Relaxed crystal structures

HgZn2Se2S (Cmc21), relaxed in r2SCAN+rVV10:
{"group": "Cmc2_1", "cell": {"a": 12.021, "b": 7.004, "c": 6.641}, "sites": [["Hg", "4a", 0, 0.1689, 0], ["Zn", "8b", 0.1635, 0.3299, 0.483], ["Se", "8b", 0.1767, 0.3456, 0.8504], ["S", "4a", 0, 0.1821, 0.3851]]}

HgCd2Te2S (Imm2), relaxed in r2SCAN+rVV10:
{"group": "Imm2", "cell": {"a": 4.481, "b": 4.479, "c": 18.699}, "sites": [["Hg", "2a", 0, 0, 0], ["S", "2b", 0, 0.5, 0.0722], ["Cd", "2a", 0, 0, 0.6402], ["Te", "2b", 0, 0.5, 0.7305], ["Cd", "2a", 0, 0, 0.3202], ["Te", "2b", 0, 0.5, 0.4104]]}

HgCd2Te3 (I-4m2), relaxed in r2SCAN+rVV10:
{"group": "I-4m2", "cell": {"a": 4.613, "c": 19.537}, "sites": [["Hg", "2a", 0, 0, 0], ["Cd", "4e", 0, 0, 0.3333], ["Te", "4f", 0, 0.5, 0.0837], ["Te", "2d", 0, 0.5, 0.75]]}

CdZn2Te2S (Cmc21), relaxed in r2SCAN+rVV10:
{"group": "Cmc2_1", "cell": {"a": 12.566, "b": 7.335, "c": 6.992}, "sites": [["Cd", "4a", 0, 0.1507, 0], ["Zn", "8b", 0.1547, 0.3216, 0.4597], ["Te", "8b", 0.1714, 0.3407, 0.8351], ["S", "4a", 0, 0.1736, 0.3643]]}
